Relaxed structures: P63/mmc Sr(10-11) on Pnma NiGe(011)

2 cells of Sr(10-11) on 2 of NiGe(011), with [1-210] along [11-1]; the film is strained by +4.4% and −0.1% in the plane and −1.8% along its normal. The learned potential PET-MAD placed the film on the substrate, for up to three pairs of terminations. DFT then relaxed up to 6 Å on each side of the interface, with the rest of the substrate held and the rest of the film rigid, and the same atoms of each slab alone.

The interface (Ge32Ni32Sr16), relaxed in r2SCAN+rVV10:
80
Lattice="5.3152 6.7163 0 -5.3152 6.7163 0 0 0 35.84" pbc="T T F"
Ge 0.947 3.306 6.672
Ge -3.603 6.663 6.671
Ge 1.712 6.663 6.671
Ge 0.947 10.022 6.672
Ni 0.027 5.309 7.518
Ni -2.683 8.667 7.519
Ni 2.632 8.667 7.519
Ni 0.027 12.026 7.518
Ni 0.077 1.305 7.735
Ni -2.732 4.663 7.735
Ni 2.583 4.663 7.735
Ni 0.077 8.021 7.735
Ge -1.007 3.294 8.442
Ge -1.648 6.652 8.44
Ge 3.667 6.652 8.44
Ge -1.007 10.011 8.442
Ge 1.048 4.875 9.547
Ge -3.706 8.231 9.548
Ge 1.609 8.231 9.548
Ge 1.048 11.591 9.547
Ni -0.058 0.111 10.312
Ni -2.6 3.469 10.311
Ni 2.715 3.469 10.311
Ni -0.058 6.827 10.312
Ni 0.016 2.932 10.639
Ni -2.671 6.29 10.641
Ni 2.644 6.29 10.641
Ni 0.016 9.649 10.639
Ge -1.026 4.886 11.468
Ge -1.631 8.245 11.467
Ge 3.684 8.245 11.467
Ge -1.026 11.602 11.468
Ge 1.669 3.192 12.433
Ge 1.017 6.538 12.43
Ge -4.295 6.56 12.427
Ge 1.627 9.91 12.429
Ni 0.001 1.821 13.274
Ni -2.657 5.162 13.276
Ni 2.676 5.155 13.291
Ni -0.021 8.511 13.277
Ni 0.061 4.573 13.558
Ni -2.693 7.944 13.571
Ni 2.585 7.947 13.566
Ni 0.043 11.302 13.587
Ge -1.647 3.198 14.31
Ge -1.017 6.542 14.328
Ge 4.296 6.574 14.296
Ge -1.59 9.895 14.434
Ge 1.034 1.423 15.447
Ge -3.681 4.726 15.485
Ge 1.672 4.773 15.469
Ge 0.957 8.166 15.497
Ni -0.079 3.412 16.075
Ni -2.581 6.737 16.107
Ni 2.741 6.788 16.081
Ni -0.101 10.136 16.346
Ni -0.046 12.809 16.345
Ni -0.039 6.098 16.395
Ni 2.721 9.445 16.381
Ni -2.634 9.473 16.495
Ge -0.837 1.434 17.299
Ge -1.751 4.759 17.312
Ge 3.528 4.903 17.389
Ge -1.009 8.048 17.426
Sr 1.921 7.481 18.802
Sr 0.656 3.79 18.899
Sr -3.676 6.632 18.93
Sr -0.857 10.05 19.753
Sr 2.526 10.211 22.222
Sr -0.236 6.777 22.304
Sr 4.157 6.184 22.705
Sr 1.57 2.709 22.878
Sr -3.047 6.266 25.494
Sr -0.39 9.624 25.494
Sr -1.289 2.227 25.986
Sr 1.368 5.585 25.986
Sr -3.223 9.099 28.692
Sr -0.566 12.457 28.692
Sr -1.465 5.072 29.124
Sr 1.193 8.43 29.124

The strained slab of P63/mmc Sr(10-11) alone (Sr16), relaxed in r2SCAN+rVV10:
16
Lattice="5.3152 6.7163 0 -5.3152 6.7163 0 0 0 23.04" pbc="T T F"
Sr -0.018 3.944 6.516
Sr 2.637 7.305 6.508
Sr -3.581 6.625 6.949
Sr -0.924 9.986 6.942
Sr -0.209 6.785 9.654
Sr 2.451 10.14 9.656
Sr 4.213 6.089 10.142
Sr 1.557 2.73 10.15
Sr -3.03 6.233 12.902
Sr -0.372 9.591 12.902
Sr -1.272 2.194 13.395
Sr 1.386 5.552 13.395
Sr -3.206 9.065 16.1
Sr -0.549 12.424 16.1
Sr -1.447 5.039 16.532
Sr 1.21 8.397 16.532
